Relaxed structures from a DFT study of an ordered monolayer of the phosphonic acid C8H19O3P (R-PO(OH)2 → RPO3H* + H*, R = octyl, H* on a surface anion) on bare wurtzite ZnO(10-10)

They can include metastable forms, forms that only their symmetry keeps from distorting, and reference structures, such as a clean host or a free molecule. Many lattices were held, and may come from another functional. Learned potentials proposed many of the starting structures, and made any amorphous part.

A slab (16 C, 38 H, 30 O, 2 P and 24 Zn atoms), relaxed in rev-vdW-DF2 with the first 24 atoms held:
110
Lattice="-6.4513 5.1962 0 -3.2257 -5.1962 0 0 0 42" pbc="T T F"
O -4.84 -3.225 1
O -8.066 1.972 1
O -4.84 1.972 1
Zn -8.07 0.163 1.344
Zn -4.844 0.163 1.344
Zn -1.618 0.163 1.344
Zn -3.227 -2.618 1.815
Zn -6.453 2.578 1.815
Zn -3.227 2.578 1.815
O -6.457 -0.655 1.964
O -3.231 -0.655 1.964
O -6.457 4.541 1.964
O -3.223 -3.256 3.765
O -6.449 1.941 3.765
O -3.223 1.941 3.765
Zn -6.452 -0.017 3.878
Zn -3.227 -0.017 3.878
Zn -6.452 5.179 3.878
Zn -4.836 -2.64 4.675
Zn -8.061 2.556 4.675
Zn -4.836 2.556 4.675
O -8.065 -0.666 4.758
O -4.839 -0.666 4.758
O -1.613 -0.666 4.758
O -4.834 -3.237 6.589
Zn -8.049 -0.041 6.643
Zn -1.639 -0.021 6.641
O -8.076 1.94 6.59
O -4.829 1.941 6.602
Zn -4.833 -0.045 6.666
O -6.462 4.504 7.536
Zn -3.227 -2.612 7.57
O -6.454 -0.662 7.628
Zn -6.46 2.516 7.568
Zn -3.213 2.537 7.597
O -3.218 -0.628 7.663
Zn -0.023 0.001 9.348
O -3.24 -3.243 9.44
Zn -6.398 -0.062 9.529
O -6.469 1.925 9.475
O -3.185 1.928 9.488
Zn -3.274 -0.05 9.592
O -8.108 -0.673 10.345
O -1.562 -0.712 10.413
Zn -4.839 2.509 10.396
Zn -4.829 -2.652 10.54
O -4.856 -0.691 10.517
Zn -8.073 2.459 10.491
H -8.418 -0.46 11.302
H -1.232 -0.472 11.34
H -5.132 -0.353 11.877
O -1.97 -3.09 12.34
O -4.575 2.33 12.276
O -4.542 -3.301 12.364
O -6.334 5.004 12.419
P -3.173 -3.919 12.851
O -5.408 -0.039 12.871
H -2.483 1.329 13.24
P -4.671 1.25 13.344
O -3.21 0.888 13.82
H -6.527 2.244 14.381
C -3.19 -3.757 14.649
H -2.599 -1.671 14.638
H -4.339 -1.924 14.738
H -7.775 -1.42 14.809
C -5.566 1.862 14.772
H -3.999 -4.405 15.033
H -8.686 1.018 15.013
C -3.371 -2.306 15.109
H -5.783 1.006 15.436
C -4.789 2.958 15.514
H -3.823 2.547 15.861
H -6.506 3.975 16.36
H -2.762 -0.058 16.549
C -3.3 -2.152 16.628
C -5.565 3.508 16.711
H -4.489 -0.351 16.779
H -7.659 0.153 16.873
H -2.323 -2.528 16.991
H -4.072 -2.791 17.104
C -3.484 -0.704 17.086
H -5.865 2.668 17.368
C -7.987 -0.677 17.53
H -7.06 -1.159 17.898
H -3.244 -4.82 18.337
H -2.743 1.568 18.491
C -3.317 -0.515 18.592
C -8.769 -0.105 18.711
H -4.473 1.31 18.765
H -2.32 -0.888 18.895
H -7.637 1.731 18.882
C -3.467 0.937 19.045
H -4.055 -1.145 19.128
H -5.874 4.26 19.364
C -7.975 0.905 19.539
H -7.055 0.424 19.924
H -3.238 -3.232 20.314
H -5.863 -1.976 20.441
C -3.253 1.131 20.547
C -2.32 -3.708 20.707
H -2.256 0.737 20.822
H -4.371 2.993 20.772
H -1.204 -1.844 20.893
C -3.366 2.592 20.983
H -3.988 0.516 21.101
H -9.109 0.664 21.364
C -7.975 2.506 21.523
H -7.067 2.048 21.951
H -6.4 -2.483 22.06
H -2.118 -2.28 22.354

A slab (16 C, 38 H, 30 O, 2 P and 24 Zn atoms), relaxed in rev-vdW-DF2 with the first 24 atoms held:
110
Lattice="-6.4513 5.1962 0 -3.2257 -5.1962 0 0 0 42" pbc="T T F"
O -4.84 -3.225 1
O -8.066 1.972 1
O -4.84 1.972 1
Zn -8.07 0.163 1.344
Zn -4.844 0.163 1.344
Zn -1.618 0.163 1.344
Zn -3.227 -2.618 1.815
Zn -6.453 2.578 1.815
Zn -3.227 2.578 1.815
O -6.457 -0.655 1.964
O -3.231 -0.655 1.964
O -6.457 4.541 1.964
O -3.223 -3.256 3.765
O -6.449 1.941 3.765
O -3.223 1.941 3.765
Zn -6.452 -0.017 3.878
Zn -3.227 -0.017 3.878
Zn -6.452 5.179 3.878
Zn -4.836 -2.64 4.675
Zn -8.061 2.556 4.675
Zn -4.836 2.556 4.675
O -8.065 -0.666 4.758
O -4.839 -0.666 4.758
O -1.613 -0.666 4.758
O -4.837 -3.239 6.612
Zn -8.073 -0.021 6.635
Zn -4.84 -0.022 6.632
Zn -1.594 -0.026 6.648
O -8.062 1.959 6.59
O -4.859 1.958 6.601
Zn -3.21 -2.654 7.608
O -6.455 -0.666 7.567
O -3.223 -0.656 7.576
Zn -3.243 2.541 7.593
Zn -6.467 2.555 7.623
O -6.439 4.555 7.635
Zn -6.478 -0.003 9.404
Zn -3.247 -0.01 9.419
O -3.163 -3.209 9.508
Zn -9.595 0.025 9.494
O -6.533 1.947 9.494
O -3.288 1.96 9.496
O -8.019 -0.752 10.442
O -4.865 -0.731 10.35
O -1.602 -0.542 10.393
Zn -4.849 -2.73 10.476
Zn -4.917 2.434 10.604
Zn -1.631 -2.554 10.742
H -4.839 -0.221 11.237
H -1.657 -0.079 11.281
H -7.814 -0.354 11.367
O -5.006 -3.755 12.2
O -2.996 -2.254 12.236
O -4.86 1.072 12.173
O -6.651 2.772 12.197
O -7.272 0.306 12.667
P -6.224 1.435 12.853
P -3.872 -3.171 13.088
H -8.62 0.601 13.336
O -3.061 -4.331 13.787
H -5.42 -1.671 14.119
H -3.378 -0.414 14.428
C -4.54 -2.238 14.471
H -5.947 3.82 14.472
C -6.052 1.675 14.635
H -4.382 3.06 14.796
H -5.479 0.823 15.039
H -7.079 1.581 15.034
H -2.49 -1.787 15.08
C -3.483 -1.3 15.081
C -5.457 3.023 15.051
H -4.896 -2.975 15.212
H -8.812 0.252 16.35
H -3.213 1.172 16.377
C -3.834 -0.887 16.511
C -5.66 3.297 16.543
H -4.908 -0.622 16.575
H -7.265 -0.485 16.795
H -6.744 3.24 16.77
H -1.925 0.071 16.894
C -8.356 -0.534 16.983
C -3.005 0.292 17.017
H -5.185 2.5 17.148
H -3.704 -1.757 17.183
H -6.138 -2.427 18.297
H -8.475 1.922 18.301
C -8.63 -0.234 18.456
C -3.298 0.649 18.473
H -4.393 0.762 18.605
H -6.498 4.945 18.634
H -6.966 1.119 18.75
H -4.735 -3.373 18.811
C -8.061 1.104 18.926
C -2.605 1.925 18.946
H -8.213 -1.047 19.081
H -3.006 -0.197 19.124
H -5.824 -0.772 20.22
H -1.636 -1.632 20.287
C -8.339 1.398 20.4
C -2.907 2.273 20.404
H -4.004 2.334 20.538
H -2.982 -3.776 20.566
H -4.388 -1.662 20.77
H -6.617 2.689 20.762
C -5.486 -1.612 20.85
C -7.714 2.709 20.876
H -7.958 0.561 21.014
H -2.568 1.446 21.055
H -1.488 -2.288 21.935
H -5.735 -1.37 21.895

A slab (16 C, 38 H, 30 O, 2 P and 24 Zn atoms), relaxed in rev-vdW-DF2 with the first 24 atoms held:
110
Lattice="-6.4513 5.1962 0 -3.2257 -5.1962 0 0 0 42" pbc="T T F"
O -4.84 -3.225 1
O -8.066 1.972 1
O -4.84 1.972 1
Zn -8.07 0.163 1.344
Zn -4.844 0.163 1.344
Zn -1.618 0.163 1.344
Zn -3.227 -2.618 1.815
Zn -6.453 2.578 1.815
Zn -3.227 2.578 1.815
O -6.457 -0.655 1.964
O -3.231 -0.655 1.964
O -6.457 4.541 1.964
O -3.223 -3.256 3.765
O -6.449 1.941 3.765
O -3.223 1.941 3.765
Zn -6.452 -0.017 3.878
Zn -3.227 -0.017 3.878
Zn -6.452 5.179 3.878
Zn -4.836 -2.64 4.675
Zn -8.061 2.556 4.675
Zn -4.836 2.556 4.675
O -8.065 -0.666 4.758
O -4.839 -0.666 4.758
O -1.613 -0.666 4.758
O -4.836 -3.239 6.612
Zn -8.071 -0.021 6.635
Zn -4.839 -0.022 6.632
Zn -1.592 -0.026 6.647
O -8.06 1.959 6.59
O -4.857 1.958 6.601
Zn -3.209 -2.654 7.606
O -6.454 -0.667 7.568
O -3.222 -0.656 7.575
Zn -3.242 2.541 7.593
Zn -6.466 2.555 7.622
O -6.438 4.554 7.634
Zn -6.476 -0.002 9.404
Zn -3.245 -0.009 9.418
O -3.162 -3.209 9.505
Zn -9.593 0.026 9.491
O -6.531 1.947 9.493
O -3.289 1.96 9.497
O -8.018 -0.752 10.442
O -4.863 -0.73 10.351
O -1.601 -0.544 10.39
Zn -4.847 -2.729 10.473
Zn -4.917 2.435 10.605
Zn -1.629 -2.555 10.741
H -4.837 -0.224 11.238
H -1.655 -0.082 11.278
H -7.816 -0.354 11.368
O -5.007 -3.758 12.194
O -2.997 -2.256 12.23
O -4.862 1.072 12.179
O -6.651 2.773 12.195
O -7.275 0.309 12.669
P -6.225 1.437 12.856
P -3.875 -3.171 13.083
H -8.621 0.604 13.338
O -3.064 -4.327 13.788
H -5.433 -1.672 14.102
H -3.402 -0.401 14.409
C -4.55 -2.232 14.46
H -5.949 3.826 14.469
C -6.059 1.68 14.638
H -4.391 3.064 14.816
H -5.487 0.83 15.046
H -7.088 1.584 15.033
H -2.503 -1.765 15.065
C -3.5 -1.285 15.066
C -5.469 3.029 15.058
H -4.905 -2.967 15.204
H -8.83 0.263 16.35
H -3.258 1.196 16.345
C -3.852 -0.87 16.495
C -5.69 3.309 16.546
H -4.93 -0.622 16.562
H -7.291 -0.48 16.811
H -6.778 3.259 16.759
H -1.956 0.114 16.867
C -8.384 -0.524 16.989
C -3.038 0.323 16.991
H -3.706 -1.734 17.172
H -5.227 2.512 17.16
H -2.064 -3.26 18.298
H -6.17 -2.391 18.263
C -3.332 0.686 18.445
C -8.669 -0.218 18.459
H -4.426 0.799 18.577
H -6.538 4.961 18.63
H -4.767 -3.338 18.775
H -7.007 1.137 18.752
C -8.102 1.121 18.927
C -2.636 1.962 18.913
H -8.256 -1.029 19.09
H -3.039 -0.158 19.099
H -5.853 -0.731 20.187
H -1.687 -1.609 20.275
C -8.382 1.421 20.399
C -2.933 2.314 20.371
H -4.03 2.376 20.51
H -3.024 -3.755 20.565
H -4.411 -1.622 20.72
H -6.664 2.72 20.748
C -5.509 -1.572 20.812
C -7.76 2.737 20.867
H -7.997 0.588 21.017
H -2.592 1.487 21.022
H -1.53 -2.256 21.926
H -5.747 -1.331 21.86

A slab (8 C, 19 H, 19 O, 1 P and 16 Zn atoms), relaxed in rev-vdW-DF2 with the first 16 atoms held:
63
Lattice="6.4513 0 0 0 5.1962 0 0 0 42" pbc="T T F"
O 1.611 1.972 1
O 4.837 1.972 1
Zn 1.607 0.163 1.344
Zn 4.833 0.163 1.344
Zn 3.224 2.578 1.815
Zn 6.45 2.578 1.815
O 3.22 4.541 1.964
O 6.446 4.541 1.964
O 0.003 1.941 3.765
O 3.228 1.941 3.765
Zn 3.225 5.179 3.878
Zn 6.45 5.179 3.878
Zn 1.616 2.556 4.675
Zn 4.841 2.556 4.675
O 1.612 4.53 4.758
O 4.838 4.53 4.758
O 1.646 1.943 6.594
O 4.811 1.942 6.592
Zn 1.654 5.157 6.649
Zn 4.799 5.156 6.649
Zn 0.002 2.523 7.532
O 0.001 4.512 7.521
Zn 3.23 2.548 7.63
O 3.226 4.546 7.702
O 0.001 1.907 9.402
Zn 6.448 5.139 9.359
O 3.235 1.943 9.532
Zn 3.229 5.169 9.616
O 1.563 4.47 10.427
O 4.887 4.476 10.432
Zn 1.589 2.451 10.509
Zn 4.872 2.459 10.522
H 1.181 4.723 11.356
H 5.287 4.731 11.367
O 1.332 1.952 12.32
O 5.181 2.024 12.346
O 6.426 5.012 12.378
P 0.015 1.3 12.829
C 0.071 1.475 14.625
H 4.326 4.713 14.557
H 0.495 2.483 14.782
H 4.438 1.985 14.857
H 0.814 0.748 14.999
C 5.187 1.352 15.364
C 4.631 5.133 15.534
H 2.485 3.318 15.866
H 5.424 4.465 15.923
H 2.674 0.638 16.11
H 5.327 1.785 16.371
C 3.448 5.151 16.506
C 2.822 3.792 16.808
H 3.593 3.119 17.226
H 0.884 1.911 17.331
H 0.826 4.462 17.333
H 3.784 0.41 17.46
C 1.65 3.878 17.789
C 1.122 2.512 18.227
H 5.522 3.142 18.623
H 1.927 1.963 18.748
H 1.963 4.45 18.685
C 6.342 2.602 19.126
H 5.965 1.603 19.4
H 0.117 3.143 20.059

A slab (8 C, 19 H, 19 O, 1 P and 16 Zn atoms), relaxed in rev-vdW-DF2 with the first 16 atoms held:
63
Lattice="-3.2257 5.1962 0 -3.2257 -5.1962 0 0 0 42" pbc="T T F"
O -4.84 1.972 1
O -1.615 1.972 1
Zn -4.844 0.163 1.344
Zn -1.618 0.163 1.344
Zn -3.227 -2.618 1.815
Zn -3.227 2.578 1.815
O -3.231 -0.655 1.964
O -3.231 4.541 1.964
O -3.223 -3.255 3.765
O -3.223 1.941 3.765
Zn -3.227 -0.017 3.878
Zn -3.227 5.179 3.878
Zn -4.836 2.556 4.675
Zn -1.61 2.556 4.675
O -4.839 -0.666 4.758
O -1.613 -0.666 4.758
Zn -4.831 -0.036 6.64
O -4.845 1.947 6.591
O -1.605 1.953 6.604
Zn -1.606 -0.029 6.653
Zn -3.218 -2.677 7.618
O -3.22 -0.686 7.58
Zn -3.232 2.57 7.559
O -3.215 4.563 7.622
Zn -3.299 -0.038 9.432
O -3.276 1.939 9.424
O -3.205 -3.255 9.546
Zn -6.345 -0.045 9.52
O -1.612 -0.665 10.358
O -4.799 -0.725 10.497
Zn -4.831 2.528 10.538
Zn -1.659 2.526 10.464
H -1.669 -0.159 11.22
H -4.371 -0.396 11.872
O -2.006 1.348 12.02
O -4.342 2.339 12.418
O -3.924 -0.161 12.809
P -3.312 1.29 12.867
H -0.965 0.46 14.109
C -2.791 1.528 14.572
H -2.411 2.565 14.622
C -1.681 0.528 14.947
H -2.118 -0.481 15.063
H -3.664 1.458 15.244
H -5.573 -0.14 15.609
H -3.717 -3.257 16.067
C -0.907 0.922 16.205
C -6.218 -0.052 16.506
H -3.409 4.131 16.677
H -3.593 -0.742 17.123
H -1.589 0.983 17.075
H -4.936 1.361 17.526
C -5.366 0.356 17.708
C -4.238 -0.629 18.017
H -4.668 -1.632 18.206
H -1.58 -1.307 18.625
H -6.013 0.462 18.599
H -2.959 0.791 19.027
C -3.377 -0.216 19.212
C -2.244 -1.202 19.499
H -2.641 -2.204 19.732
H -4.021 -0.118 20.106
H -1.628 -0.878 20.352

A slab (8 C, 19 H, 19 O, 1 P and 16 Zn atoms), relaxed in rev-vdW-DF2 with the first 16 atoms held:
63
Lattice="-3.2257 5.1962 0 -3.2257 -5.1962 0 0 0 42" pbc="T T F"
O -4.84 1.972 1
O -1.615 1.972 1
Zn -4.844 0.163 1.344
Zn -1.618 0.163 1.344
Zn -3.227 -2.618 1.815
Zn -3.227 2.578 1.815
O -3.231 -0.655 1.964
O -3.231 4.541 1.964
O -3.223 -3.255 3.765
O -3.223 1.941 3.765
Zn -3.227 -0.017 3.878
Zn -3.227 5.179 3.878
Zn -4.836 2.556 4.675
Zn -1.61 2.556 4.675
O -4.839 -0.666 4.758
O -1.613 -0.666 4.758
Zn -4.832 -0.033 6.639
O -4.841 1.949 6.593
O -1.602 1.955 6.603
Zn -1.606 -0.027 6.651
Zn -3.216 -2.673 7.619
O -3.22 -0.683 7.576
Zn -3.227 2.571 7.561
O -3.216 4.564 7.617
Zn -3.301 -0.033 9.426
O -3.262 1.942 9.426
O -3.194 -3.25 9.547
Zn -6.348 -0.04 9.513
O -1.615 -0.65 10.353
O -4.804 -0.728 10.479
Zn -4.82 2.543 10.531
Zn -1.648 2.52 10.477
H -1.665 -0.153 11.222
H -4.388 -0.365 11.83
O -1.972 1.349 12.049
O -4.296 2.384 12.401
O -3.937 -0.131 12.767
P -3.301 1.304 12.864
H -4.323 -2.58 14.034
C -2.859 1.474 14.599
H -2.462 0.478 14.867
C -1.798 2.549 14.883
H -2.272 3.544 14.967
H -3.781 1.62 15.188
H -2.467 -1.881 15.527
H -3.782 -3.984 16.026
C -4.223 -2.975 16.145
C -3.1 -1.979 16.432
H -3.532 -0.975 16.612
H -1.672 2.157 17.021
H -3.703 3.936 17.042
H -5.019 1.811 17.426
C -2.233 -2.387 17.623
C -1.114 -1.396 17.94
H -1.552 -0.401 18.154
H -2.875 -2.513 18.517
H -4.912 -0.699 18.536
H -3.035 2.372 18.905
C -3.463 3.37 19.117
C -5.563 -0.835 19.416
H -5.968 0.156 19.681
H -4.097 3.243 20.014
H -4.931 -1.175 20.252

A slab (16 O and 16 Zn atoms), relaxed in rev-vdW-DF2 with the first 16 atoms held:
32
Lattice="-3.2257 5.1962 0 -3.2257 -5.1962 0 0 0 42" pbc="T T F"
O -4.84 1.972 1
O -1.615 1.972 1
Zn -4.844 0.163 1.344
Zn -1.618 0.163 1.344
Zn -3.227 -2.618 1.815
Zn -3.227 2.578 1.815
O -3.231 -0.655 1.964
O -3.231 4.541 1.964
O -3.223 -3.255 3.765
O -3.223 1.941 3.765
Zn -3.227 -0.017 3.878
Zn -3.227 5.179 3.878
Zn -4.836 2.556 4.675
Zn -1.61 2.556 4.675
O -4.839 -0.666 4.758
O -1.613 -0.666 4.758
O -4.836 1.932 6.586
O -1.611 1.931 6.586
Zn -4.837 -0.056 6.674
Zn -1.611 -0.057 6.674
Zn -3.224 -2.633 7.515
Zn -3.223 2.562 7.515
O -3.225 -0.658 7.63
O -3.223 4.537 7.631
O -3.22 -3.268 9.447
O -3.224 1.929 9.448
Zn -3.226 -0.044 9.606
Zn -3.219 5.151 9.605
Zn -4.834 -2.459 10.129
Zn -1.609 -2.448 10.125
O -4.835 -0.635 10.484
O -1.61 -0.625 10.477

A slab (16 C, 38 H, 46 O, 2 P and 40 Zn atoms), relaxed in rev-vdW-DF2 with the first 40 atoms held:
142
Lattice="3.2257 10.3924 0 -6.4513 5.1962 0 0 0 42" pbc="T T F"
O -1.615 1.972 1
O -4.84 7.168 1
O -1.615 7.168 1
O 1.611 7.168 1
O -1.615 12.364 1
Zn -4.844 5.359 1.344
Zn -1.618 5.359 1.344
Zn 1.607 5.359 1.344
Zn -1.618 10.555 1.344
Zn 1.607 10.555 1.344
Zn -0.001 2.578 1.815
Zn -3.227 7.774 1.815
Zn -0.001 7.774 1.815
Zn -3.227 12.97 1.815
Zn -0.001 12.97 1.815
O -3.231 4.541 1.964
O -0.005 4.541 1.964
O -3.231 9.737 1.964
O -0.005 9.737 1.964
O -3.231 14.933 1.964
O 0.003 1.941 3.765
O -3.223 7.137 3.765
O 0.003 7.137 3.765
O -3.223 12.333 3.765
O 0.003 12.333 3.765
Zn -3.227 5.179 3.878
Zn -0.001 5.179 3.878
Zn -3.227 10.376 3.878
Zn -0.001 10.376 3.878
Zn -3.227 15.572 3.878
Zn -1.61 2.556 4.675
Zn -4.836 7.752 4.675
Zn -1.61 7.752 4.675
Zn 1.616 7.752 4.675
Zn -1.61 12.948 4.675
O -4.839 4.53 4.758
O -1.613 4.53 4.758
O -4.839 9.726 4.758
O -1.613 9.726 4.758
O 1.612 9.726 4.758
O -1.619 1.95 6.617
Zn 1.591 5.184 6.64
O -4.838 7.135 6.576
O -1.577 7.135 6.594
O 1.598 7.16 6.595
Zn -1.602 10.358 6.65
O -1.629 12.338 6.585
Zn -1.601 5.149 6.658
Zn -4.837 5.153 6.651
Zn 1.589 10.349 6.663
Zn -3.212 7.749 7.516
Zn 0.024 2.547 7.561
O -3.226 4.515 7.593
O 0.014 4.535 7.635
Zn 0.013 7.76 7.628
O -3.239 9.735 7.568
Zn -0.036 12.919 7.576
Zn -3.239 12.96 7.574
O -3.227 14.948 7.599
O -0.02 9.753 7.657
O -3.233 7.162 9.388
Zn -3.228 10.387 9.407
O -3.224 12.34 9.44
O 0.034 1.918 9.486
Zn -3.149 5.193 9.464
Zn -0.063 5.183 9.535
O 0.044 7.15 9.527
Zn 3.12 10.311 9.505
O -0.065 12.302 9.511
Zn 0.053 10.303 9.604
Zn -1.626 2.666 10.127
O -4.823 4.541 10.389
O -1.627 4.51 10.434
Zn -1.613 7.657 10.435
O -4.832 9.689 10.446
O -1.667 9.681 10.433
Zn -4.807 7.687 10.482
O 1.618 9.696 10.497
Zn -1.655 12.91 10.518
Zn 1.654 7.787 10.602
H -4.797 5.015 11.263
H -4.763 10.214 11.299
H -1.9 9.905 11.413
O 1.958 6.606 12.141
O -4.492 6.661 12.113
O -1.937 7.095 12.236
O -2.053 12.623 12.374
O -2.665 10.175 12.771
P -3.13 11.641 12.903
P -3.23 6.843 13.012
H -3.234 4.515 13.215
H -3.162 8.926 13.607
H -0.9 5.386 13.922
C -3.067 5.322 13.955
O -3.471 8.034 14.02
H -1.595 3.01 14.184
C -1.704 5.117 14.631
C -3.404 12.064 14.641
H -3.747 13.114 14.642
H -3.899 5.264 14.677
H -1.68 9.879 14.911
H -4.252 11.451 14.996
C -1.529 3.663 15.078
H -1.293 12.352 15.086
H -0.041 1.314 15.218
H 0.638 3.714 15.18
H -1.607 5.8 15.494
C -2.175 11.876 15.553
H -2.376 3.37 15.729
C -0.214 3.386 15.806
C -1.879 10.406 15.857
H -0.302 8.201 15.953
C -0.041 1.906 16.155
H -2.786 9.936 16.286
H -5.169 4.697 16.391
H -4.338 7.109 16.363
H 0.213 10.633 16.375
H -2.359 12.422 16.497
H -0.922 1.564 16.732
H -0.175 3.99 16.733
C -0.694 10.152 16.789
C -5.222 6.79 16.947
H 1.051 6.323 16.986
C -0.446 8.649 16.956
C -5.097 5.308 17.312
H -2.918 5.251 17.448
H -1.361 8.179 17.366
H 1.67 8.723 17.418
C 0.745 8.283 17.841
H -0.872 10.617 17.779
H -5.964 5.013 17.932
H -5.21 7.393 17.876
C -3.8 4.975 18.05
C 0.925 6.771 17.989
H -3.726 3.899 18.28
H -0.007 6.336 18.398
H -3.402 11.996 18.496
H 0.62 8.739 18.843
H -4.226 10.48 18.931
C -4.347 11.574 18.878
H -3.735 5.526 19.002
H 1.969 6.752 19.906

A slab (16 C, 38 H, 46 O, 2 P and 40 Zn atoms), relaxed in rev-vdW-DF2 with the first 40 atoms held:
142
Lattice="-12.9026 5.1962 0 -3.2257 -5.1962 0 0 0 42" pbc="T T F"
O -8.066 -3.225 1
O -4.84 -3.225 1
O -14.517 1.971 1
O -11.291 1.972 1
O -8.066 1.972 1
Zn -14.521 0.163 1.344
Zn -11.295 0.163 1.344
Zn -8.07 0.163 1.344
Zn -4.844 0.163 1.344
Zn -1.618 0.163 1.344
Zn -6.453 -2.618 1.815
Zn -3.227 -2.618 1.815
Zn -12.904 2.578 1.815
Zn -9.678 2.578 1.815
Zn -6.453 2.578 1.815
O -12.908 -0.656 1.964
O -9.682 -0.656 1.964
O -6.457 -0.656 1.964
O -3.231 -0.656 1.964
O -12.908 4.541 1.964
O -6.449 -3.256 3.765
O -3.223 -3.256 3.765
O -12.9 1.941 3.765
O -9.674 1.941 3.765
O -6.449 1.941 3.765
Zn -12.903 -0.017 3.878
Zn -9.678 -0.017 3.878
Zn -6.452 -0.017 3.878
Zn -3.227 -0.017 3.878
Zn -12.903 5.179 3.878
Zn -8.061 -2.64 4.675
Zn -4.836 -2.64 4.675
Zn -14.513 2.556 4.675
Zn -11.287 2.556 4.675
Zn -8.061 2.556 4.675
O -11.29 -0.666 4.758
O -8.065 -0.666 4.758
O -4.839 -0.666 4.758
O -1.613 -0.666 4.758
O -11.29 4.53 4.758
O -4.824 -3.246 6.609
Zn -14.497 -0.03 6.647
Zn -11.287 -0.029 6.643
Zn -8.07 -0.018 6.65
O -11.258 1.948 6.593
O -4.856 1.935 6.582
O -14.489 1.953 6.588
O -8.073 1.959 6.6
Zn -4.835 -0.053 6.654
Zn -1.624 -0.043 6.665
Zn -6.471 -2.679 7.543
Zn -6.46 2.595 7.545
Zn -3.182 -2.635 7.565
O -12.89 -0.678 7.594
O -6.464 -0.688 7.587
O -9.675 -0.615 7.64
O -3.24 -0.647 7.639
Zn -9.673 2.529 7.637
Zn -12.872 2.565 7.567
O -12.886 4.551 7.577
Zn -6.376 0.019 9.42
O -12.828 1.942 9.431
O -6.435 1.978 9.414
O -6.475 -3.274 9.476
O -3.171 -3.283 9.48
Zn -0.081 -0.07 9.479
Zn -12.805 -0.028 9.451
Zn -9.781 -0.02 9.541
Zn -3.208 -0.084 9.611
O -9.668 1.961 9.569
Zn -4.811 -2.55 10.122
Zn -8.063 -2.641 10.432
O -1.603 -0.719 10.413
O -14.49 -0.642 10.371
O -8.043 -0.623 10.381
O -11.308 -0.707 10.524
O -4.884 -0.686 10.482
Zn -11.284 2.548 10.538
Zn -8.013 2.544 10.537
Zn -14.442 2.575 10.482
H -14.473 -0.149 11.238
H -7.989 -0.194 11.276
H -11.799 -0.366 11.906
H -5.349 -0.429 11.916
O -14.17 1.44 12.079
O -7.635 1.47 12.165
O -8.392 -2.975 12.287
O -11.767 2.32 12.404
H -2.392 0.332 12.511
O -5.816 -0.194 12.822
O -12.302 -0.149 12.806
H -13.428 4.25 12.789
P -12.843 1.333 12.883
P -6.261 1.319 12.876
H -4.568 -2.766 13.428
H -3.116 -4.689 13.534
C -2.051 0.386 13.56
H -6.299 -2.91 13.748
C -0.662 -0.274 13.652
C -5.318 -3.344 14.011
H -9.415 -1.376 13.951
H -2.794 -0.195 14.14
H -2.076 -2.365 14.414
H -11.028 -1.777 14.539
C -13.233 1.554 14.627
C -6.393 1.766 14.611
C -9.953 -1.936 14.739
H -13.769 0.627 14.904
C -13.299 4.128 14.94
C -14.06 2.788 15.025
H -12.214 3.928 15.029
H -7.138 1.125 15.111
H -5.407 1.54 15.055
H -9.474 0.652 15.218
H -12.274 1.546 15.169
H -4.494 -1.014 15.367
C -5.058 -3.116 15.502
H -6.219 -1.279 15.67
H -4.045 -3.465 15.77
H -0.666 -0.449 15.813
C -5.21 -1.651 15.912
H -11.007 0.261 15.989
H -5.762 -3.742 16.086
C -9.569 -1.324 16.087
C -9.914 0.165 16.112
H -14.396 2.617 16.063
H -8.485 -1.467 16.259
H -9.448 2.868 16.401
H -10.088 -1.848 16.912
H -5.041 -1.509 16.992
H -10.995 2.468 17.153
C -9.899 2.403 17.3
C -9.488 0.929 17.363
H -8.391 0.855 17.494
H -12.675 -0.032 17.553
H -14.248 -0.417 18.287
H -9.937 0.459 18.259
C -13.158 -0.511 18.422
C -9.519 3.218 18.536
H -8.427 3.149 18.699
H -12.879 0.064 19.319
H -9.989 2.766 19.428
